Relaxed crystal structures

Li4Mn3Ge2P6 (C222), relaxed in r2SCAN:
{"group": "C222", "cell": {"a": 16.568, "b": 5.532, "c": 5.816}, "sites": [["Mn", "2b", 0, 0.5, 0], ["Mn", "2d", 0, 0, 0.5], ["Mn", "2c", 0.5, 0, 0.5], ["Ge", "4e", 0.1668, 0, 0], ["Li", "4f", 0.17, 0, 0.5], ["Li", "4f", 0.3326, 0, 0.5], ["P", "4k", 0.25, 0.25, 0.2275], ["P", "8l", 0.081, 0.2385, 0.7517]]}

K2Li4Mn3S6 (Cmm2), relaxed in r2SCAN:
{"group": "Cmm2", "cell": {"a": 8.049, "b": 8.076, "c": 9.535}, "sites": [["Mn", "2b", 0, 0.5, 0.154], ["Mn", "4c", 0.25, 0.25, 0.1553], ["S", "4d", 0.2596, 0, 0.0091], ["S", "4e", 0, 0.2619, 0.2914], ["K", "4d", 0.2503, 0, 0.5238], ["S", "4e", 0, 0.2464, 0.7114], ["Li", "2a", 0, 0, 0.8458], ["Li", "2b", 0, 0.5, 0.8335], ["Li", "4c", 0.25, 0.25, 0.8301]]}

K4Mn3H2S6 (C2), relaxed in r2SCAN:
{"group": "C2", "cell": {"a": 20.376, "b": 5.703, "c": 5.702, "beta": 90.06}, "sites": [["Mn", "2a", 0, 0.5011, 0], ["Mn", "2b", 0, -0.0007, 0.5], ["Mn", "2b", 0, 0.5, 0.5], ["S", "4c", 0.0659, 0.2603, 0.2606], ["S", "4c", 0.0654, 0.739, 0.7395], ["K", "4c", 0.1622, 0.2489, 0.7525], ["K", "4c", 0.162, 0.7556, 0.2495], ["S", "4c", 0.2585, 0.2494, 0.2506], ["H", "4c", 0.1923, 0.26, 0.2537]]}

K4Mn3O4(OH)2 (C2), relaxed in r2SCAN:
{"group": "C2", "cell": {"a": 17.386, "b": 5.094, "c": 5.285, "beta": 94.02}, "sites": [["Mn", "2a", 0, 0.4862, 0], ["Mn", "2b", 0, 0, 0.5], ["Mn", "2b", 0, 0.4983, 0.5], ["O", "4c", 0.0592, 0.2675, 0.2847], ["O", "4c", 0.0538, 0.7313, 0.7492], ["K", "4c", 0.1851, 0.4571, 0.6788], ["K", "4c", 0.1494, 0.9454, 0.0692], ["O", "4c", 0.2248, 0.4703, 0.2011], ["H", "4c", 0.1711, 0.4258, 0.2152]]}

Li4Mn3H2S6 (C2), relaxed in r2SCAN:
{"group": "C2", "cell": {"a": 16.429, "b": 5.587, "c": 5.915, "beta": 89.46}, "sites": [["Mn", "2a", 0, 0.493, 0], ["Mn", "2b", 0, 0.0019, 0.5], ["Mn", "2b", 0, 0.5, 0.5], ["S", "4c", 0.0811, 0.2564, 0.7322], ["S", "4c", 0.079, 0.7448, 0.2587], ["Li", "4c", 0.1612, -0.0024, -0.0061], ["Li", "4c", 0.182, -0.0188, 0.4921], ["S", "4c", 0.2463, 0.2527, 0.2325], ["H", "4c", 0.1878, 0.4228, 0.2452]]}

Na4Mn3H2S6 (Cm), relaxed in r2SCAN:
{"group": "Cm", "cell": {"a": 7.956, "b": 8.134, "c": 10.13, "beta": 100.2}, "sites": [["Na", "2a", 0, 0, 0], ["Na", "2a", 0.1362, 0, 0.3793], ["Na", "2a", 0.491, 0, 0.0074], ["Na", "2a", 0.6393, 0, 0.3916], ["Mn", "2a", 0.2121, 0, 0.7151], ["Mn", "4b", 0.4615, 0.2493, 0.7091], ["H", "4b", 0.247, 0.253, 0.1743], ["S", "2a", 0.4234, 0, 0.5802], ["S", "2a", 0.94, 0, 0.5812], ["S", "4b", 0.0865, 0.2522, 0.1995], ["S", "4b", 0.2429, 0.2373, 0.8494]]}
